Relaxed surfaces of BiCuOSe (P4/nmm)

Miller indices refer to the conventional cell with roughly a = 3.9 Å, c = 8.9 Å. A slab's termination, or an adsorbate's site, needn't be the most stable one. Unless it was free, the lattice is the bulk crystal's, which may come from another functional.

A (102) slab (6 Bi, 6 Cu, 6 O and 6 Se atoms), relaxed in r2SCAN+rVV10:
24
Lattice="3.9024 0 0 0 11.8788 0 0 0 21.8146" pbc="T T F"
O 2.927 8.708 7.404
Se 2.927 0.237 7.475
Cu 2.927 2.564 7.922
Bi 2.927 6.602 7.948
Se 0.976 3.908 8.237
Bi 0.976 9.65 8.218
Cu 0.976 1.138 8.667
O 0.976 7.394 8.719
Cu 2.927 0.106 9.952
O 2.927 6.115 10.127
Bi 2.927 3.898 10.678
Se 2.927 9.626 10.657
Bi 0.976 7.04 11.137
Se 0.976 1.312 11.158
O 0.976 4.823 11.688
Cu 0.976 10.832 11.862
O 2.927 3.543 13.095
Cu 2.927 9.799 13.148
Bi 2.927 1.288 13.597
Se 2.927 7.03 13.577
Bi 0.976 4.336 13.867
Cu 0.976 8.373 13.893
Se 0.976 10.7 14.339
O 0.976 2.229 14.411

A (102) slab with CO added as an adsorbate (12 Bi, 1 C, 12 Cu, 13 O and 12 Se atoms), relaxed in r2SCAN+rVV10 with the first 26 atoms held:
50
Lattice="7.8048 0 0 0 11.8788 0 0 0 21.8146" pbc="T T F"
Se 2.927 0.237 6.225
Se 6.829 0.237 6.225
O 2.927 8.708 6.154
O 6.829 8.708 6.154
Cu 2.927 2.564 6.672
Cu 6.829 2.564 6.672
Bi 2.927 6.602 6.698
Bi 6.829 6.602 6.698
Se 0.976 3.908 6.987
Se 4.878 3.908 6.987
Bi 0.976 9.65 6.968
Bi 4.878 9.65 6.968
Cu 0.976 1.138 7.417
Cu 4.878 1.138 7.417
O 0.976 7.394 7.469
O 4.878 7.394 7.469
Cu 2.927 0.106 8.702
Cu 6.829 0.106 8.702
O 2.927 6.115 8.877
O 6.829 6.115 8.877
Bi 2.927 3.898 9.428
Bi 6.829 3.898 9.428
Se 2.927 9.626 9.407
Se 6.829 9.626 9.407
Bi 0.976 7.04 9.887
Bi 4.878 7.04 9.887
Se 0.976 1.33 9.899
Se 4.878 1.275 9.921
O 0.976 4.813 10.433
O 4.879 4.829 10.448
Cu 0.976 10.837 10.568
Cu 4.878 10.754 10.667
O 2.931 3.536 11.847
O 6.827 3.537 11.847
Cu 2.862 9.657 11.934
Cu 6.893 9.659 11.934
Bi 2.94 1.266 12.338
Bi 6.818 1.267 12.337
Se 2.891 7.061 12.282
Se 6.867 7.063 12.287
Bi 0.976 4.309 12.613
Bi 4.879 4.33 12.619
Cu 4.878 8.368 12.604
Se 0.976 10.696 13.014
O 0.976 2.212 13.149
Se 4.877 10.691 13.098
O 4.879 2.223 13.155
Cu 0.975 8.272 13.377
C 0.965 7.923 15.168
O 0.931 7.741 16.29

A (102) slab with CO added as an adsorbate (12 Bi, 1 C, 12 Cu, 13 O and 12 Se atoms), relaxed in r2SCAN+rVV10 with the first 26 atoms held:
50
Lattice="7.8048 0 0 0 11.8788 0 0 0 21.8146" pbc="T T F"
Se 2.927 0.237 6.225
Se 6.829 0.237 6.225
O 2.927 8.708 6.154
O 6.829 8.708 6.154
Cu 2.927 2.564 6.672
Cu 6.829 2.564 6.672
Bi 2.927 6.602 6.698
Bi 6.829 6.602 6.698
Se 0.976 3.908 6.987
Se 4.878 3.908 6.987
Bi 0.976 9.65 6.968
Bi 4.878 9.65 6.968
Cu 0.976 1.138 7.417
Cu 4.878 1.138 7.417
O 0.976 7.394 7.469
O 4.878 7.394 7.469
Cu 2.927 0.106 8.702
Cu 6.829 0.106 8.702
O 2.927 6.115 8.877
O 6.829 6.115 8.877
Bi 2.927 3.898 9.428
Bi 6.829 3.898 9.428
Se 2.927 9.626 9.407
Se 6.829 9.626 9.407
Bi 0.976 7.04 9.887
Bi 4.878 7.04 9.887
Se 1.01 1.332 9.902
Se 4.968 1.295 9.881
O 0.969 4.874 10.404
O 4.863 4.81 10.468
Cu 0.989 10.844 10.59
Cu 4.872 10.782 10.615
O 2.817 3.525 11.854
O 6.88 3.532 11.854
Cu 2.916 9.752 11.907
Cu 6.846 9.769 11.859
Bi 6.736 1.274 12.22
Se 2.939 7.036 12.344
Se 6.811 7.047 12.363
Bi 3.025 1.064 12.506
Bi 4.758 4.266 12.637
Bi 0.934 4.538 12.606
Cu 0.974 8.349 12.68
Cu 4.87 8.401 12.666
O 4.914 2.15 13.069
Se 0.961 10.683 13.08
Se 4.911 10.719 13.13
O 0.709 2.458 13.739
C 1.957 2.349 14.164
O 2.501 3.236 14.803

A (102) slab with CO added as an adsorbate (12 Bi, 1 C, 12 Cu, 13 O and 12 Se atoms), relaxed in r2SCAN+rVV10 with the first 26 atoms held:
50
Lattice="7.8048 0 0 0 11.8788 0 0 0 21.8146" pbc="T T F"
Se 2.927 0.237 6.225
Se 6.829 0.237 6.225
O 2.927 8.708 6.154
O 6.829 8.708 6.154
Cu 2.927 2.564 6.672
Cu 6.829 2.564 6.672
Bi 2.927 6.602 6.698
Bi 6.829 6.602 6.698
Se 0.976 3.908 6.987
Se 4.878 3.908 6.987
Bi 0.976 9.65 6.968
Bi 4.878 9.65 6.968
Cu 0.976 1.138 7.417
Cu 4.878 1.138 7.417
O 0.976 7.394 7.469
O 4.878 7.394 7.469
Cu 2.927 0.106 8.702
Cu 6.829 0.106 8.702
O 2.927 6.115 8.877
O 6.829 6.115 8.877
Bi 2.927 3.898 9.428
Bi 6.829 3.898 9.428
Se 2.927 9.626 9.407
Se 6.829 9.626 9.407
Bi 0.976 7.04 9.887
Bi 4.878 7.04 9.887
Se 0.976 1.31 9.911
Se 4.878 1.31 9.91
O 0.976 4.823 10.429
O 4.878 4.823 10.436
Cu 0.976 10.832 10.615
Cu 4.877 10.835 10.615
O 2.929 3.542 11.843
O 6.827 3.542 11.843
Cu 2.927 9.797 11.9
Cu 6.829 9.8 11.899
Se 2.931 7.031 12.33
Se 6.826 7.03 12.332
Bi 2.924 1.293 12.35
Bi 6.832 1.293 12.35
Bi 0.976 4.346 12.62
Bi 4.878 4.333 12.616
Cu 0.975 8.37 12.639
Cu 4.879 8.376 12.653
Se 0.976 10.697 13.09
Se 4.878 10.701 13.09
O 0.976 2.232 13.165
O 4.878 2.227 13.165
C 1.009 6.547 15.371
O 1.026 7.478 16.006

A (102) slab (12 Bi, 12 Cu, 12 O and 12 Se atoms), relaxed in r2SCAN+rVV10 with the first 26 atoms held:
48
Lattice="7.8048 0 0 0 11.8788 0 0 0 21.8146" pbc="T T F"
Se 2.927 0.237 6.225
Se 6.829 0.237 6.225
O 2.927 8.708 6.154
O 6.829 8.708 6.154
Cu 2.927 2.564 6.672
Cu 6.829 2.564 6.672
Bi 2.927 6.602 6.698
Bi 6.829 6.602 6.698
Se 0.976 3.908 6.987
Se 4.878 3.908 6.987
Bi 0.976 9.65 6.968
Bi 4.878 9.65 6.968
Cu 0.976 1.138 7.417
Cu 4.878 1.138 7.417
O 0.976 7.394 7.469
O 4.878 7.394 7.469
Cu 2.927 0.106 8.702
Cu 6.829 0.106 8.702
O 2.927 6.115 8.877
O 6.829 6.115 8.877
Bi 2.927 3.898 9.428
Bi 6.829 3.898 9.428
Se 2.927 9.626 9.407
Se 6.829 9.626 9.407
Bi 0.976 7.04 9.887
Bi 4.878 7.04 9.887
Se 0.975 1.309 9.907
Se 4.878 1.309 9.908
O 0.976 4.821 10.434
O 4.878 4.822 10.434
Cu 0.976 10.835 10.615
Cu 4.878 10.834 10.617
O 2.927 3.544 11.844
O 6.829 3.544 11.844
Cu 2.927 9.801 11.901
Cu 6.83 9.801 11.901
Se 2.927 7.028 12.327
Se 6.829 7.028 12.327
Bi 2.928 1.291 12.355
Bi 6.83 1.291 12.355
Bi 0.976 4.34 12.614
Bi 4.878 4.34 12.614
Cu 0.976 8.375 12.648
Cu 4.878 8.375 12.646
Se 0.976 10.699 13.091
Se 4.878 10.699 13.091
O 0.976 2.233 13.166
O 4.878 2.233 13.166

A (102) slab (12 Bi, 12 Cu, 12 O and 12 Se atoms), relaxed in HSE06+D4 with the first 26 atoms held:
48
Lattice="7.8048 0 0 0 11.8788 0 0 0 21.8146" pbc="T T F"
Se 2.927 0.237 6.225
Se 6.829 0.237 6.225
O 2.927 8.708 6.154
O 6.829 8.708 6.154
Cu 2.927 2.564 6.672
Cu 6.829 2.564 6.672
Bi 2.927 6.602 6.698
Bi 6.829 6.602 6.698
Se 0.976 3.908 6.987
Se 4.878 3.908 6.987
Bi 0.976 9.65 6.968
Bi 4.878 9.65 6.968
Cu 0.976 1.138 7.417
Cu 4.878 1.138 7.417
O 0.976 7.394 7.469
O 4.878 7.394 7.469
Cu 2.927 0.106 8.702
Cu 6.829 0.106 8.702
O 2.927 6.115 8.877
O 6.829 6.115 8.877
Bi 2.927 3.898 9.428
Bi 6.829 3.898 9.428
Se 2.927 9.626 9.407
Se 6.829 9.626 9.407
Bi 0.976 7.04 9.887
Bi 4.878 7.04 9.887
Se 0.976 1.386 9.899
Se 4.878 1.386 9.899
O 0.976 4.833 10.42
O 4.878 4.833 10.42
Cu 0.976 10.885 10.524
Cu 4.878 10.885 10.524
O 2.927 3.55 11.812
O 6.829 3.55 11.812
Cu 2.927 9.796 11.878
Cu 6.829 9.796 11.878
Bi 2.927 1.3 12.28
Bi 6.829 1.3 12.28
Se 2.927 7.022 12.267
Se 6.829 7.022 12.267
Bi 0.976 4.333 12.573
Bi 4.878 4.333 12.573
Cu 0.976 8.373 12.708
Cu 4.878 8.373 12.708
Se 0.976 10.739 13.018
Se 4.878 10.739 13.018
O 0.976 2.239 13.095
O 4.878 2.239 13.095

A (102) slab with CO added as an adsorbate (12 Bi, 1 C, 12 Cu, 13 O and 12 Se atoms), relaxed in HSE06+D4 with the first 26 atoms held:
50
Lattice="7.8048 0 0 0 11.8788 0 0 0 21.8146" pbc="T T F"
Se 2.927 0.237 6.225
Se 6.829 0.237 6.225
O 2.927 8.708 6.154
O 6.829 8.708 6.154
Cu 2.927 2.564 6.672
Cu 6.829 2.564 6.672
Bi 2.927 6.602 6.698
Bi 6.829 6.602 6.698
Se 0.976 3.908 6.987
Se 4.878 3.908 6.987
Bi 0.976 9.65 6.968
Bi 4.878 9.65 6.968
Cu 0.976 1.138 7.417
Cu 4.878 1.138 7.417
O 0.976 7.394 7.469
O 4.878 7.394 7.469
Cu 2.927 0.106 8.702
Cu 6.829 0.106 8.702
O 2.927 6.115 8.877
O 6.829 6.115 8.877
Bi 2.927 3.898 9.428
Bi 6.829 3.898 9.428
Se 2.927 9.626 9.407
Se 6.829 9.626 9.407
Bi 0.976 7.04 9.887
Bi 4.878 7.04 9.887
Se 0.975 1.397 9.892
Se 4.877 1.367 9.903
O 0.976 4.826 10.418
O 4.878 4.837 10.427
Cu 0.976 10.883 10.495
Cu 4.879 10.841 10.555
O 2.93 3.54 11.813
O 6.827 3.54 11.813
Cu 2.872 9.668 11.908
Cu 6.885 9.667 11.908
Se 2.901 7.038 12.237
Se 6.855 7.037 12.236
Bi 2.937 1.275 12.269
Bi 6.822 1.275 12.269
Bi 0.976 4.306 12.569
Bi 4.878 4.323 12.572
Cu 4.878 8.349 12.696
Se 0.976 10.74 12.959
Se 4.878 10.719 13.007
O 0.976 2.223 13.088
O 4.878 2.229 13.091
Cu 0.977 8.297 13.295
C 0.958 7.938 15.121
O 0.936 7.743 16.231
